Relaxed point defects in InGa3P4 (P-43m)

Each is one defect in a periodic cell, named by the atoms that it adds and removes. Nearby atoms may have rearranged, and its site needn't be the most stable one. Unless it was free, the lattice is the bulk crystal's, which may come from another functional.

Si in place of one Ga atom (Ga17In6P24Si, charge -1), loosely relaxed in r2SCAN:
48
Lattice="-5.5668 -5.5668 5.5668 -5.5668 5.5668 5.5668 -5.5668 0 -11.1335" pbc="T T T"
P -9.675 -1.46 -7.017
P -7.048 1.443 -7.008
In -11.113 -0.031 -5.557
In -5.538 -0.004 -5.6
In -11.042 -5.511 -5.516
Ga -8.382 -2.834 -5.526
Ga -8.378 2.77 -5.54
P -7.002 -1.435 -4.147
P -9.715 1.429 -4.085
P -9.722 -4.033 -4.019
Ga -5.56 -2.764 -2.791
Ga -13.909 -0.003 -2.763
Ga -8.343 -0.022 -2.797
Ga -2.76 -0.008 -2.802
Ga -11.152 2.797 -2.766
Ga -5.565 2.776 -2.786
Si -11.838 -2.076 -2.098
P -6.984 -4.134 -1.466
P -9.665 -1.477 -1.464
P -4.097 -1.442 -1.457
P -7.011 1.432 -1.45
P -9.658 4.121 -1.471
P -12.582 1.474 -1.437
Ga -8.328 -2.821 -0.023
In -11.14 -0.02 -0.013
In -5.559 -0.01 -0.008
Ga -8.346 2.779 -0.012
P -9.673 -4.127 1.44
P -7.022 -1.451 1.427
P -4.119 1.435 1.445
P -9.687 1.462 1.446
P -6.996 4.111 1.428
P -12.578 -1.468 1.463
Ga -13.927 0.029 2.715
Ga -5.569 -2.774 2.771
Ga -8.351 0.006 2.764
Ga -2.77 -0.035 2.757
Ga -5.567 2.779 2.789
P -6.987 -4.145 4.104
P -9.669 -1.461 4.104
P -7.009 1.422 4.121
P -4.128 4.112 4.122
Ga -8.346 -2.833 5.53
In -11.103 0.004 5.557
Ga -8.339 2.78 5.557
P -7.056 -1.454 6.989
P -9.686 1.467 7.011
P -6.992 4.122 6.98

Si in place of one Ga atom (Ga35In12P48Si, charge +1), relaxed in r2SCAN:
96
Lattice="5.5668 11.1335 5.5668 5.5668 5.5668 -11.1335 -5.5668 11.1335 -5.5668" pbc="T T T"
P 1.392 18.197 -15.209
Ga 2.773 16.702 -13.881
P 4.117 12.58 -12.579
P 1.444 15.242 -12.574
P 4.101 23.705 -12.585
In -0.002 11.141 -11.132
Ga 2.791 13.913 -11.121
In 0.027 16.708 -11.128
Ga 2.777 19.453 -11.131
P 1.462 12.57 -9.677
P -1.444 15.267 -9.701
P 4.121 15.259 -9.686
P 1.451 18.152 -9.667
P 4.109 20.82 -9.702
P 4.185 9.653 -9.644
Ga -0.008 8.36 -8.348
Si 5.57 8.353 -8.347
Ga -2.789 11.138 -8.347
Ga 2.795 11.135 -8.317
Ga 0.002 13.924 -8.346
Ga 5.569 13.93 -8.348
Ga 2.792 16.697 -8.338
Ga 0.005 19.492 -8.338
Ga 5.57 19.486 -8.349
Ga 2.787 22.261 -8.349
Ga 5.57 25.04 -8.349
P 4.178 7.066 -7.058
P 6.953 9.652 -7.053
P 1.442 9.696 -7.012
P -1.47 12.597 -7.005
P 4.118 12.603 -7.014
P 1.445 15.259 -7.008
P 7.016 15.26 -7.013
P 4.114 18.164 -7.014
P 1.451 20.826 -7.01
P 7.029 20.824 -6.998
P 4.115 23.719 -7.019
Ga 2.787 2.789 -5.572
In 0.002 5.577 -5.577
Ga -2.786 8.357 -5.561
Ga 2.793 8.394 -5.565
In 5.545 11.15 -5.562
In -0.006 11.153 -5.561
Ga 2.781 13.93 -5.557
Ga 8.345 13.913 -5.573
Ga -2.795 13.961 -5.57
In 0.002 16.718 -5.567
In 5.563 16.709 -5.573
In 11.107 16.71 -5.571
Ga 2.782 19.49 -5.557
Ga 8.36 19.457 -5.563
P 1.461 7.03 -4.141
P -1.464 9.709 -4.117
P 4.125 9.698 -4.108
P 1.45 12.59 -4.116
P 7.023 12.576 -4.124
P 9.692 15.242 -4.126
P -1.446 15.258 -4.12
P 4.125 15.263 -4.119
P 1.449 18.156 -4.109
P 7.013 18.159 -4.114
P 4.118 20.832 -4.116
Ga -2.78 5.564 -2.782
Ga 2.791 5.581 -2.794
Ga 0.001 8.361 -2.786
Ga 2.783 11.146 -2.775
Ga 0.008 13.926 -2.781
Ga 5.577 13.926 -2.789
Ga 2.786 16.704 -2.78
Ga 8.365 16.705 -2.819
Ga -0.007 19.487 -2.779
P 1.443 4.135 -1.465
P 4.115 7.027 -1.452
P -1.448 12.591 -1.453
P 4.125 12.596 -1.451
P 7.036 15.276 -1.456
P 1.447 9.695 -1.45
P 1.449 15.261 -1.446
P 4.115 18.163 -1.449
P 1.441 20.834 -1.433
In 0.024 5.583 -0.004
Ga 2.788 8.364 -0.004
In 0.005 11.141 0.004
In 5.568 11.143 0.001
Ga 2.788 13.925 -0.002
In 0.001 16.707 -0.001
P 1.448 7.035 1.447
P 4.12 9.693 1.447
P 1.453 12.594 1.447
P 7.021 12.592 1.445
P 4.123 15.264 1.441
P 1.453 18.15 1.45
Ga 2.775 5.57 2.753
Ga 2.779 11.133 2.776
Ga 5.569 13.926 2.767
P 4.118 12.593 4.1

Si in place of one Ga atom (Ga17In6P24Si, charge -1), relaxed in HSE06:
48
Lattice="-5.5668 -5.5668 5.5668 -5.5668 5.5668 5.5668 -5.5668 0 -11.1335" pbc="T T T"
P -9.669 -1.468 -7.004
P -7.035 1.438 -7.02
In -11.108 -0.033 -5.553
In -5.536 -0.005 -5.604
In -11.028 -5.504 -5.509
Ga -8.387 -2.857 -5.513
Ga -8.364 2.769 -5.55
P -7.004 -1.436 -4.157
P -9.712 1.437 -4.093
P -9.748 -4.014 -4.001
Ga -5.564 -2.764 -2.795
Ga -13.905 -0.004 -2.765
Ga -8.347 -0.022 -2.806
Ga -2.756 -0.006 -2.795
Ga -11.149 2.797 -2.769
Ga -5.566 2.774 -2.791
Si -11.84 -2.069 -2.085
P -6.989 -4.139 -1.472
P -9.667 -1.473 -1.463
P -4.103 -1.44 -1.455
P -7.014 1.429 -1.453
P -9.655 4.129 -1.48
P -12.579 1.473 -1.438
Ga -8.33 -2.822 -0.025
In -11.147 -0.021 -0.015
In -5.564 -0.01 -0.009
Ga -8.35 2.782 -0.014
P -9.674 -4.132 1.44
P -7.025 -1.45 1.427
P -4.122 1.429 1.445
P -9.694 1.46 1.44
P -6.994 4.111 1.43
P -12.577 -1.464 1.461
Ga -13.938 0.041 2.695
Ga -5.568 -2.771 2.775
Ga -8.357 0.007 2.765
Ga -2.772 -0.04 2.757
Ga -5.563 2.778 2.794
P -6.977 -4.148 4.116
P -9.674 -1.461 4.109
P -7.006 1.417 4.126
P -4.124 4.114 4.125
Ga -8.346 -2.834 5.535
In -11.107 0.006 5.558
Ga -8.34 2.782 5.559
P -7.045 -1.461 6.993
P -9.688 1.466 7.013
P -6.983 4.129 6.973
